Relaxed structures from a DFT study of Cl on O's site next to interstitial H in ZrO2 (P21/c); at a 3-fold site of O

They can include metastable forms, forms that only their symmetry keeps from distorting, and reference structures, such as a clean host or a free molecule. Many lattices were held, and may come from another functional. Learned potentials proposed many of the starting structures, and made any amorphous part.

A supercell with the defect (1 Cl, 1 H, 47 O and 24 Zr atoms, charge +2), relaxed in HSE06:
73
Lattice="-6.0151 5.2249 5.2704 -6.0151 -5.2249 5.2704 3.43 0 10.5114" pbc="T T T"
Zr -1.393 -0.253 3.69
Cl -3.708 0.42 4.051
O -2.725 -2.022 4.248
Zr -4.83 2.619 4.27
O -1.052 1.248 5.136
O -5.792 -1.266 5.359
O -0.579 -1.291 5.361
O -5.82 4.028 5.391
O -3.935 -3.402 6.062
O -4.07 1.946 6.267
Zr -2.146 -2.426 6.408
Zr -2.228 2.819 6.384
Zr -5.11 0.234 6.779
Zr 0.046 0.234 6.786
O -3.337 -0.84 6.971
O -6.652 -3.897 7.788
O -6.723 1.332 7.82
O -1.544 1.346 7.76
O -6.213 -1.351 7.997
O -1.048 -1.354 7.994
O -6.079 3.817 7.981
O -4.378 -4.379 8.721
O -4.374 0.779 8.71
O 0.757 0.894 8.702
O -9.532 0.858 8.757
Zr -7.777 -0.261 9.004
Zr -2.608 -0.218 8.952
Zr 2.449 -0.182 8.975
H -8.395 2.384 9.127
Zr -5.512 -2.791 9.439
Zr -5.463 2.311 9.436
O -8.976 -1.835 9.685
O -3.772 -1.761 9.68
O -3.768 3.443 9.694
O -7.1 1.244 10.432
O -1.951 1.245 10.387
O -6.656 -1.287 10.635
O -1.471 -1.268 10.611
O -4.783 -3.472 11.341
O -4.762 1.707 11.337
O 0.344 1.729 11.402
Zr -3.066 -2.403 11.606
Zr -3.056 2.829 11.637
Zr -0.837 0.157 11.96
Zr -11.035 0.274 12.046
Zr -5.973 0.192 12.061
O -4.237 -0.871 12.342
O -9.314 -0.77 12.302
O -4.263 4.347 12.344
O 0.975 -0.804 12.375
O -2.413 -3.882 13.047
O -2.287 1.371 13.039
O -7.532 1.35 13.057
O -1.937 -1.383 13.221
O -7.074 -1.348 13.294
O -1.966 3.936 13.286
O -5.208 0.877 13.965
Zr -3.498 -0.207 14.24
Zr -8.64 -0.218 14.281
Zr -1.371 -2.859 14.653
Zr -6.424 -2.805 14.707
Zr -6.393 2.381 14.691
O -4.684 -1.73 14.994
O -4.677 3.487 14.992
O -2.838 -3.933 15.66
O -7.964 1.26 15.68
O -2.873 1.308 15.683
O -7.503 -1.275 15.937
O -5.678 1.771 16.636
Zr -3.945 -2.376 16.882
Zr -3.95 2.823 16.897
Zr -6.839 0.22 17.333
O -5.117 -0.869 17.619

A supercell with the defect (1 Cl, 1 H, 47 O and 24 Zr atoms, charge +2), relaxed in PBEsol:
73
Lattice="-6.0151 5.2249 5.2704 -6.0151 -5.2249 5.2704 3.43 0 10.5114" pbc="T T T"
Zr -1.393 -0.258 3.691
Cl -3.712 0.407 4.063
O -2.719 -2.028 4.242
Zr -4.83 2.61 4.264
O -1.065 1.247 5.144
O -5.788 -1.265 5.356
O -0.565 -1.294 5.359
O -5.815 4.031 5.385
O -3.941 -3.387 6.074
O -4.073 1.956 6.273
Zr -2.142 -2.42 6.407
Zr -2.22 2.82 6.382
Zr -5.115 0.24 6.777
Zr 0.041 0.238 6.786
O -3.331 -0.827 6.962
O -6.657 -3.893 7.793
O -6.731 1.334 7.825
O -1.552 1.348 7.768
O -6.205 -1.352 7.992
O -1.037 -1.354 7.99
O -6.069 3.813 7.972
O -4.386 -4.399 8.736
O -4.38 0.767 8.721
O 0.753 0.883 8.712
O -9.531 0.855 8.77
Zr -7.772 -0.266 9.006
Zr -2.602 -0.224 8.954
Zr 2.459 -0.186 8.976
H -8.402 2.347 9.12
Zr -5.518 -2.798 9.437
Zr -5.47 2.308 9.435
O -8.967 -1.851 9.669
O -3.766 -1.777 9.666
O -3.761 3.43 9.681
O -7.107 1.241 10.437
O -1.964 1.245 10.395
O -6.648 -1.287 10.63
O -1.465 -1.264 10.605
O -4.791 -3.459 11.353
O -4.768 1.721 11.351
O 0.339 1.741 11.411
Zr -3.063 -2.399 11.607
Zr -3.05 2.835 11.636
Zr -0.842 0.164 11.967
Zr -11.039 0.276 12.045
Zr -5.979 0.197 12.061
O -4.231 -0.857 12.329
O -9.306 -0.758 12.287
O -4.256 4.359 12.331
O 0.977 -0.792 12.37
O -2.42 -3.88 13.052
O -7.541 1.352 13.064
O -2.291 1.376 13.051
O -1.932 -1.383 13.216
O -7.065 -1.351 13.286
O -1.954 3.938 13.277
O -5.216 0.866 13.979
Zr -3.497 -0.211 14.243
Zr -8.633 -0.223 14.281
Zr -1.375 -2.856 14.655
Zr -6.43 -2.812 14.705
Zr -6.4 2.38 14.691
O -4.68 -1.742 14.982
O -4.671 3.475 14.978
O -2.846 -3.936 15.668
O -7.973 1.259 15.687
O -2.881 1.304 15.688
O -7.494 -1.271 15.93
O -5.684 1.787 16.648
Zr -3.941 -2.374 16.884
Zr -3.944 2.83 16.896
Zr -6.842 0.227 17.331
O -5.113 -0.856 17.608

A supercell with the defect (1 Cl, 1 H, 47 O and 24 Zr atoms, charge +2), relaxed in RPBE:
73
Lattice="-6.0151 5.2249 5.2704 -6.0151 -5.2249 5.2704 3.43 0 10.5114" pbc="T T T"
Zr -1.389 -0.244 3.684
Cl -3.712 0.393 4.096
O -2.712 -2.043 4.206
Zr -4.825 2.608 4.257
O -1.076 1.247 5.15
O -0.554 -1.292 5.349
O -5.784 -1.265 5.355
O -5.802 4.036 5.377
O -3.961 -3.349 6.108
O -4.093 1.981 6.315
Zr -2.14 -2.421 6.407
Zr -2.225 2.809 6.381
Zr -5.113 0.23 6.782
Zr 0.043 0.233 6.783
O -3.312 -0.799 6.941
O -6.666 -3.88 7.793
O -6.75 1.341 7.835
O -1.565 1.349 7.775
O -6.194 -1.35 7.988
O -1.021 -1.357 7.982
O -6.059 3.815 7.964
O -4.413 -4.439 8.77
O -4.406 0.727 8.762
O -9.568 0.804 8.815
O 0.724 0.841 8.751
Zr -7.779 -0.264 9.011
Zr -2.599 -0.22 8.957
Zr 2.457 -0.182 8.975
H -8.363 2.357 9.092
Zr -5.515 -2.788 9.435
Zr -5.466 2.313 9.433
O -8.945 -1.9 9.629
O -3.736 -1.819 9.628
O -3.733 3.393 9.642
O -7.121 1.236 10.446
O -1.981 1.243 10.406
O -6.637 -1.286 10.623
O -1.449 -1.259 10.596
O -4.814 -3.42 11.39
O -4.794 1.759 11.387
O 0.313 1.774 11.449
Zr -3.059 -2.402 11.607
Zr -3.048 2.826 11.637
Zr -0.84 0.162 11.971
Zr -11.034 0.274 12.04
Zr -5.982 0.19 12.059
O -9.279 -0.722 12.242
O -4.203 -0.817 12.289
O 0.993 -0.76 12.34
O -4.231 4.394 12.292
O -2.438 -3.878 13.057
O -7.556 1.357 13.072
O -2.303 1.373 13.064
O -1.914 -1.387 13.212
O -7.055 -1.356 13.276
O -1.943 3.929 13.266
O -5.242 0.826 14.017
Zr -3.496 -0.207 14.244
Zr -8.634 -0.218 14.279
Zr -1.373 -2.855 14.656
Zr -6.433 -2.807 14.704
Zr -6.399 2.382 14.69
O -4.66 -1.779 14.944
O -4.644 3.436 14.942
O -2.858 -3.938 15.673
O -7.987 1.255 15.693
O -2.891 1.297 15.697
O -7.481 -1.267 15.921
O -5.71 1.824 16.689
Zr -3.945 -2.377 16.886
Zr -3.943 2.827 16.897
Zr -6.844 0.222 17.33
O -5.09 -0.818 17.572

A supercell with the defect (1 Cl, 1 H, 47 O and 24 Zr atoms, charge +2), relaxed in r2SCAN:
73
Lattice="-6.0151 5.2249 5.2704 -6.0151 -5.2249 5.2704 3.43 0 10.5114" pbc="T T T"
Zr -1.392 -0.248 3.688
Cl -3.712 0.403 4.085
O -2.715 -2.035 4.224
Zr -4.827 2.615 4.261
O -1.064 1.249 5.144
O -5.789 -1.266 5.358
O -0.565 -1.293 5.353
O -5.811 4.032 5.382
O -3.948 -3.375 6.084
O -4.086 1.97 6.298
Zr -2.142 -2.427 6.407
Zr -2.226 2.811 6.384
Zr -5.111 0.231 6.78
Zr 0.044 0.231 6.783
O -3.324 -0.819 6.954
O -6.658 -3.89 7.791
O -6.738 1.337 7.828
O -1.555 1.347 7.768
O -1.033 -1.355 7.987
O -6.202 -1.349 7.993
O -6.068 3.819 7.971
O -4.395 -4.41 8.745
O -4.391 0.752 8.737
O 0.741 0.868 8.726
O -9.55 0.829 8.786
Zr -7.777 -0.261 9.009
Zr -2.603 -0.218 8.956
Zr 2.454 -0.179 8.975
H -8.378 2.371 9.106
Zr -5.514 -2.788 9.436
Zr -5.464 2.314 9.432
O -8.96 -1.869 9.656
O -3.754 -1.79 9.654
O -3.75 3.418 9.665
O -7.111 1.24 10.439
O -1.968 1.245 10.398
O -6.646 -1.288 10.629
O -1.459 -1.264 10.603
O -4.798 -3.447 11.367
O -4.779 1.734 11.362
O 0.328 1.752 11.427
Zr -3.063 -2.406 11.609
Zr -3.052 2.826 11.636
Zr -0.84 0.157 11.966
Zr -11.035 0.27 12.041
Zr -5.978 0.188 12.059
O -4.22 -0.844 12.315
O -9.293 -0.742 12.268
O -4.246 4.372 12.316
O 0.983 -0.782 12.359
O -2.426 -3.881 13.052
O -7.544 1.353 13.065
O -2.297 1.371 13.054
O -1.927 -1.384 13.216
O -7.063 -1.352 13.284
O -1.953 3.933 13.274
O -5.227 0.852 13.993
Zr -3.499 -0.205 14.245
Zr -8.636 -0.215 14.279
Zr -1.371 -2.855 14.654
Zr -6.429 -2.804 14.704
Zr -6.397 2.385 14.69
O -4.673 -1.755 14.968
O -4.661 3.462 14.966
O -2.847 -3.934 15.667
O -7.976 1.259 15.687
O -2.883 1.304 15.691
O -7.491 -1.271 15.928
O -5.693 1.798 16.663
Zr -3.943 -2.38 16.886
Zr -3.945 2.823 16.897
Zr -6.841 0.218 17.329
O -5.103 -0.844 17.595
